Computed properties of Li2SnGeSe2S2 (Fmm2)

Li2SnGeSe2S2 was derived from Li2PbGeSe4 (I-42m; itself a constructed crystal) by replacing 50% of the Se by S in an ordered pattern, then replacing Pb by Sn.

Our DFT code relaxed the cell in HSE06, with our DFT code's soft PAW datasets, plane waves to 420 eV, Gaussian smearing of 0.02 eV, and energies, forces and stresses corrected to twice the k-points along each axis by r2SCAN's change. A copy was also relaxed with r2SCAN (our DFT code) and r2SCAN+SOC (our DFT code).

Computing times, on virtual CPUs of a shared AMD EPYC server
Method | k-points | One run
HSE06 (our DFT code) | 4×4×4 | 83 s on 2 CPUs
r2SCAN (our DFT code) | 5×5×5 | 51 s on 1 CPU
r2SCAN+SOC (our DFT code) | 5×5×5 | 82 s on 1 CPU
DSH (VASP) | 3×3×3 | not given
G0W0@PBEsol (VASP) | 4×4×4 | not given
One run is the wall time to compute the 8-atom cell from scratch, at fixed geometry with those k-points, plus any analysis of its bands, orbitals and charges, which differs between methods. One run of DSH (VASP) leaves out the run for its permittivity. Semilocal runs correct the energies, forces and stresses of HSE06 (our DFT code) for a coarse k-mesh, and a single run's time leaves them out.

A machine-learned potential finds that this structure, once disturbed, distorts and gains at least 12 meV per atom. The formation energy's elemental references include the S8 molecule.

data_Li2SnGeSe2S2
_symmetry_space_group_name_H-M 'Fmm2'
_symmetry_Int_Tables_number 42
_cell_length_a 9.481
_cell_length_b 9.616
_cell_length_c 8.04
_cell_angle_alpha 90
_cell_angle_beta 90
_cell_angle_gamma 90
loop_
_atom_site_label
_atom_site_fract_x
_atom_site_fract_y
_atom_site_fract_z
Li1 0.25 0.25 0.2679
Ge1 0 0 0.4832
S1 0.1866 0 0.3143
Se1 0 0.3012 0.1511
Sn1 0 0 0.0501

Property | HSE06 | r2SCAN | r2SCAN+SOC
Band gap (eV) | 2.13 | 1.69 | 1.56
Formation energy (eV/atom) | −0.786 | −0.822 | −0.819
Volume per atom (Å³) | 22.90 | 22.94 | 22.96
Harmonic-mean electron mass (m_e) | n/a | 0.676 | 0.501

In HSE06 the gap is nearly direct. PBEsol in our DFT code disagrees on the harmonic-mean electron mass, giving 0.269 m_e. The machine-learned potential PET-OMAD-S disagrees on the volume per atom, giving 21.09 Å³.

At 0 K, HSE06 finds no imaginary vibration at the zone centre, though PBEsol in our DFT code finds it unstable, with imaginary vibration at the zone centre (down to 70i cm⁻¹).